Relaxed structures: Im-3m W(100) on P42/mnm MoO2(001)

5 cells of W(100) on 2 of MoO2(001), with [012] along [110]; the film is strained by −1.7% and −1.7% in the plane and +1.3% along its normal. The learned potential PET-MAD placed the film on the substrate, for up to three pairs of terminations. DFT then relaxed up to 6 Å on each side of the interface, with the rest of the substrate held and the rest of the film rigid, and the same atoms of each slab alone.

The interface (Mo18O36W40), relaxed in r2SCAN+rVV10:
94
Lattice="4.912 4.912 0 -4.912 4.912 0 0 0 38.4" pbc="T T F"
O 1.306 1.305 7.347
O -1.305 3.607 7.339
O 3.607 3.607 7.339
O 1.306 6.217 7.347
Mo -0.002 4.91 7.592
Mo 4.91 4.91 7.592
O 1.086 3.823 8.742
O -1.088 5.999 8.747
O 3.824 5.999 8.747
Mo -2.457 7.364 8.7
Mo 2.455 7.364 8.7
O 1.086 8.735 8.742
O -1.377 3.534 10.028
O 3.535 3.535 10.028
Mo 0 4.91 10.036
O -3.534 6.287 10.029
O 1.378 6.287 10.029
Mo 0.001 9.822 10.036
Mo -2.455 7.365 11.263
Mo 2.457 7.365 11.263
O 1.057 3.852 11.441
O -1.061 5.97 11.443
O 3.851 5.97 11.443
O 1.057 8.764 11.441
Mo 0 0 12.85
O 1.382 1.382 12.85
O -1.382 3.53 12.85
O 3.53 3.53 12.85
Mo 0 4.912 12.85
O 1.382 6.294 12.85
O 1.108 3.82 14.131
O -1.083 6.008 14.123
O 1.077 8.734 14.146
O 3.807 5.997 14.154
Mo -2.463 2.466 14.263
Mo -2.452 7.358 14.254
Mo 0.02 4.929 15.357
Mo 4.901 4.91 15.373
O -1.367 3.583 15.488
O -3.545 6.253 15.516
O 1.362 6.333 15.588
O -1.36 8.392 15.572
O -1.046 5.889 16.73
Mo -2.474 2.64 16.768
O 1.043 3.789 16.759
O -3.913 3.92 16.842
Mo -2.372 7.175 16.791
O 3.852 5.96 16.864
O -1.464 3.509 18.294
Mo 4.154 4.683 18.326
Mo 1.066 4.857 18.324
O -3.346 6.475 18.441
O 1.544 6.762 18.523
O -1.168 7.676 18.51
W 2.148 3.206 19.824
W -0.84 4.182 19.918
W -3.813 5.347 19.952
W 3.013 6.244 19.952
W 0.141 7.203 19.99
W 0.137 2.281 21.554
W -2.829 3.289 21.603
W 4.063 4.257 21.56
W 1.144 5.209 21.567
W -1.787 6.181 21.589
W 2.12 3.259 23.148
W -0.834 4.248 23.173
W -3.788 5.224 23.172
W 3.086 6.208 23.159
W 0.148 7.191 23.155
W 0.147 2.277 24.766
W -2.802 3.26 24.775
W 4.074 4.242 24.764
W 1.133 5.224 24.769
W -1.814 6.206 24.772
W 2.111 3.26 26.371
W -0.836 4.243 26.371
W -3.783 5.225 26.371
W 3.094 6.208 26.371
W 0.147 7.19 26.371
W 0.147 2.278 27.941
W -2.8 3.261 27.941
W 4.076 4.243 27.941
W 1.129 5.226 27.941
W -1.818 6.208 27.941
W 2.113 3.262 29.598
W -0.834 4.244 29.598
W -3.781 5.226 29.598
W 3.095 6.209 29.598
W 0.148 7.191 29.598
W 0.154 2.279 31.038
W -2.793 3.261 31.038
W 4.084 4.244 31.038
W 1.136 5.226 31.038
W -1.811 6.209 31.038

The strained slab of Im-3m W(100) alone (W40), relaxed in r2SCAN+rVV10:
40
Lattice="4.912 4.912 0 -4.912 4.912 0 0 0 25.6" pbc="T T F"
W 1.804 3.332 7.271
W -1.08 3.938 7.268
W -3.686 5.367 7.269
W 3.246 5.984 7.27
W 0.081 7.092 7.347
W 0.076 2.195 8.841
W -2.915 3.152 8.794
W 4.023 4.119 8.781
W 1.035 5.179 8.794
W -1.85 6.142 8.794
W 2.034 3.183 10.43
W -0.918 4.149 10.429
W -3.848 5.149 10.426
W 3.028 6.114 10.428
W 0.073 7.106 10.465
W 0.073 2.193 12.024
W -2.877 3.168 12.017
W 4.011 4.155 12.017
W 1.048 5.144 12.02
W -1.889 6.132 12.018
W 2.038 3.175 13.638
W -0.909 4.158 13.638
W -3.856 5.14 13.638
W 3.021 6.123 13.638
W 0.074 7.105 13.638
W 0.074 2.193 15.207
W -2.873 3.176 15.207
W 4.003 4.158 15.207
W 1.056 5.141 15.207
W -1.891 6.123 15.207
W 2.04 3.177 16.864
W -0.907 4.159 16.864
W -3.854 5.141 16.864
W 3.022 6.124 16.864
W 0.075 7.106 16.864
W 0.081 2.194 18.304
W -2.866 3.176 18.304
W 4.011 4.159 18.304
W 1.063 5.141 18.304
W -1.884 6.124 18.304
